Relaxed structures: R-3m PtCoO2(01-12) on Fm-3m ZrO2(111)

4 cells of PtCoO2(01-12) on 6 of ZrO2(111), with [01-1-1] along [1-21]; the film is strained by +1.1% and −4.3% in the plane and +1.3% along its normal. The learned potential PET-MAD placed the film on the substrate, for up to three pairs of terminations. DFT then relaxed up to 6 Å on each side of the interface, with the rest of the substrate held and the rest of the film rigid, and the same atoms of each slab alone.

The interface (20 Co, 124 O, 20 Pt and 42 Zr atoms), relaxed in r2SCAN+rVV10:
206
Lattice="0 6.2226 0 -10.7778 0 0 0 0 44.8" pbc="T T F"
O -10.775 2.074 6.795
O -7.182 2.074 6.795
O -3.59 2.074 6.795
O -8.979 5.186 6.795
O -5.386 5.186 6.795
O -1.793 5.186 6.795
Zr -8.983 3.103 7.589
Zr -5.391 3.103 7.589
Zr -1.798 3.103 7.589
Zr -7.187 6.214 7.589
Zr -3.594 6.214 7.589
Zr -0.002 6.214 7.589
O -8.979 1.035 8.329
O -5.387 1.035 8.329
O -1.794 1.035 8.329
O -10.776 4.146 8.329
O -7.183 4.146 8.329
O -3.591 4.146 8.329
O -8.981 3.109 9.736
O -5.388 3.109 9.736
O -1.796 3.109 9.736
O -7.184 6.221 9.736
O -3.592 6.221 9.736
O 0.001 6.221 9.736
Zr -8.986 1.035 10.482
Zr -5.393 1.035 10.482
Zr -1.801 1.035 10.482
Zr -7.19 4.146 10.482
Zr -3.597 4.146 10.482
Zr -0.004 4.146 10.482
O -7.184 2.072 11.211
O -3.592 2.072 11.211
O 0.001 2.072 11.211
O -8.981 5.184 11.211
O -5.388 5.184 11.211
O -1.796 5.184 11.211
O -8.982 1.037 12.681
O -5.389 1.037 12.681
O -1.796 1.037 12.681
O -7.185 4.148 12.681
O -3.593 4.148 12.681
O 0 4.148 12.681
Zr -7.185 2.074 13.414
Zr -3.593 2.074 13.414
Zr 0 2.074 13.414
Zr -8.982 5.186 13.414
Zr -5.389 5.186 13.414
Zr -1.796 5.186 13.414
O -7.185 0 14.148
O -3.593 0 14.148
O 0 0 14.148
O -8.982 3.111 14.148
O -5.389 3.111 14.148
O -1.796 3.111 14.148
O -7.185 2.074 15.614
O -3.593 2.074 15.614
O 0 2.074 15.614
O -8.982 5.186 15.614
O -5.389 5.186 15.614
O -1.796 5.186 15.614
Zr -7.185 0 16.348
Zr -3.593 0 16.348
Zr 0 0 16.348
Zr -8.982 3.111 16.348
Zr -5.389 3.111 16.348
Zr -1.796 3.111 16.348
O -8.982 1.037 17.081
O -5.389 1.037 17.081
O -1.796 1.037 17.081
O -7.185 4.148 17.081
O -3.593 4.148 17.081
O 0 4.148 17.081
O -7.185 0 18.548
O -3.593 0 18.548
O 0 0 18.548
O -8.982 3.111 18.548
O -5.389 3.111 18.548
O -1.796 3.111 18.548
Zr -8.982 1.037 19.281
Zr -5.389 1.037 19.281
Zr -1.796 1.037 19.281
Zr -7.185 4.148 19.281
Zr -3.593 4.148 19.281
Zr 0 4.148 19.281
O -7.185 2.074 20.014
O -3.593 2.074 20.014
O 0 2.074 20.014
O -8.982 5.186 20.014
O -5.389 5.186 20.014
O -1.796 5.186 20.014
O -8.981 0.944 21.435
O -5.43 0.964 21.43
O -1.755 0.964 21.43
O -7.184 4.255 21.549
O -3.593 4.257 21.546
O -0.001 4.255 21.55
Zr -10.761 2.108 22.215
Zr -7.202 2.107 22.214
Zr -3.593 2.137 22.219
Zr -5.394 5.229 22.19
Zr -1.792 5.229 22.191
Zr -8.982 5.188 22.274
O -8.981 3.006 22.84
O -5.405 2.983 22.875
O -1.781 2.983 22.875
O -3.592 0.205 22.997
O -10.72 0.148 23.105
O -7.242 0.148 23.104
O -5.316 5.079 24.242
O -1.869 5.079 24.242
O -3.593 2.379 24.531
O -8.98 4.901 24.517
O -10.775 2.397 24.611
O -7.188 2.394 24.611
Zr -3.593 0.101 25.065
Zr -7.137 0.07 25.177
Zr -0.05 0.07 25.177
Zr -5.36 3.224 25.214
Zr -1.825 3.224 25.214
Zr -8.981 3.027 25.369
O -8.982 0.91 25.628
O -5.36 0.979 25.703
O -1.825 0.981 25.7
O -3.593 4.553 26.131
O -6.679 4.63 26.259
O -0.508 4.631 26.26
O -4.987 2.897 27.427
O -2.201 2.897 27.427
O -10.238 2.841 27.497
O -7.729 2.84 27.497
Co -6.361 4.051 28.012
Co -3.594 4.064 27.957
Co -0.827 4.051 28.013
Pt -4.966 0.992 28.089
Pt -2.222 0.992 28.09
Pt -10.309 0.958 28.155
Pt -7.657 0.958 28.155
Co -8.983 4.038 28.151
O -4.965 5.244 28.561
O -2.223 5.244 28.561
O -10.316 5.242 28.661
O -7.651 5.242 28.66
O -3.595 3.559 29.821
O -6.28 3.549 29.871
O -0.908 3.549 29.872
O -8.983 3.541 29.975
Pt -3.594 1.632 30.414
Co -4.937 4.738 30.399
Co -2.252 4.738 30.399
Pt -8.983 1.63 30.51
Pt -6.276 1.634 30.464
Pt -0.912 1.634 30.464
Co -10.341 4.732 30.459
Co -7.626 4.732 30.459
O -8.983 5.918 31.011
O -6.279 5.925 30.992
O -3.595 5.929 30.972
O -0.91 5.925 30.992
O -10.334 4.234 32.285
O -7.632 4.234 32.285
O -4.939 4.234 32.255
O -2.25 4.234 32.255
Pt -10.331 2.31 32.818
Pt -7.636 2.31 32.818
Pt -4.942 2.31 32.818
Pt -2.247 2.31 32.818
Co -8.983 5.421 32.819
Co -6.288 5.421 32.819
Co -3.594 5.421 32.819
Co -0.9 5.421 32.819
O -10.33 0.378 33.367
O -7.635 0.378 33.367
O -4.941 0.378 33.367
O -2.246 0.378 33.367
O -8.983 4.915 34.634
O -6.289 4.915 34.634
O -3.594 4.915 34.634
O -0.9 4.915 34.634
Pt -8.984 2.982 35.15
Pt -6.29 2.982 35.15
Pt -3.595 2.982 35.15
Pt -0.901 2.982 35.15
Co -10.331 6.089 35.199
Co -7.636 6.089 35.199
Co -4.942 6.089 35.199
Co -2.247 6.089 35.199
O -8.983 1.047 35.723
O -6.289 1.047 35.723
O -3.594 1.047 35.723
O -0.9 1.047 35.723
O -10.329 5.607 37.052
O -7.634 5.607 37.052
O -4.94 5.607 37.052
O -2.245 5.607 37.052
Co -8.981 0.657 37.533
Co -6.286 0.657 37.533
Co -3.592 0.657 37.533
Co -0.898 0.657 37.533
Pt -10.328 3.644 37.491
Pt -7.634 3.644 37.491
Pt -4.94 3.644 37.491
Pt -2.245 3.644 37.491
O -10.329 1.763 38.066
O -7.634 1.763 38.066
O -4.94 1.763 38.066
O -2.245 1.763 38.066

The strained slab of R-3m PtCoO2(01-12) alone (20 Co, 40 O and 20 Pt atoms), relaxed in r2SCAN+rVV10:
80
Lattice="0 6.2226 0 -10.7778 0 0 0 0 24" pbc="T T F"
O -10.332 2.843 6.739
O -7.637 2.843 6.739
O -4.943 2.843 6.739
O -2.248 2.843 6.739
Pt -10.332 0.958 7.304
Pt -7.637 0.958 7.304
Pt -4.943 0.958 7.304
Pt -2.248 0.958 7.304
Co -8.984 3.943 7.273
Co -6.29 3.943 7.273
Co -3.595 3.943 7.273
Co -0.901 3.943 7.273
O -10.332 5.209 7.766
O -7.637 5.209 7.766
O -4.943 5.209 7.766
O -2.248 5.209 7.766
O -8.985 3.549 9.092
O -6.29 3.549 9.092
O -3.596 3.549 9.092
O -0.901 3.549 9.092
Pt -8.985 1.629 9.642
Pt -6.29 1.629 9.642
Pt -3.596 1.629 9.642
Pt -0.901 1.629 9.642
Co -10.332 4.741 9.605
Co -7.637 4.741 9.605
Co -4.943 4.741 9.605
Co -2.248 4.741 9.605
O -8.985 5.928 10.169
O -6.29 5.928 10.169
O -3.596 5.928 10.169
O -0.901 5.928 10.169
O -10.332 4.244 11.454
O -7.638 4.244 11.454
O -4.943 4.244 11.454
O -2.249 4.244 11.454
Pt -10.332 2.318 12
Pt -7.638 2.318 12
Pt -4.943 2.318 12
Pt -2.249 2.318 12
Co -8.985 5.429 12.001
Co -6.29 5.429 12.001
Co -3.596 5.429 12.001
Co -0.901 5.429 12.001
O -10.331 0.386 12.549
O -7.637 0.386 12.549
O -4.942 0.386 12.549
O -2.248 0.386 12.549
O -8.985 4.923 13.816
O -6.29 4.923 13.816
O -3.596 4.923 13.816
O -0.901 4.923 13.816
Pt -8.986 2.99 14.331
Pt -6.292 2.99 14.331
Pt -3.597 2.99 14.331
Pt -0.903 2.99 14.331
Co -10.332 6.097 14.381
Co -7.638 6.097 14.381
Co -4.943 6.097 14.381
Co -2.249 6.097 14.381
O -8.985 1.055 14.905
O -6.29 1.055 14.905
O -3.596 1.055 14.905
O -0.901 1.055 14.905
O -10.33 5.615 16.234
O -7.636 5.615 16.234
O -4.942 5.615 16.234
O -2.247 5.615 16.234
Co -8.982 0.665 16.715
Co -6.288 0.665 16.715
Co -3.594 0.665 16.715
Co -0.899 0.665 16.715
Pt -10.33 3.652 16.673
Pt -7.636 3.652 16.673
Pt -4.941 3.652 16.673
Pt -2.247 3.652 16.673
O -10.331 1.771 17.248
O -7.636 1.771 17.248
O -4.942 1.771 17.248
O -2.247 1.771 17.248
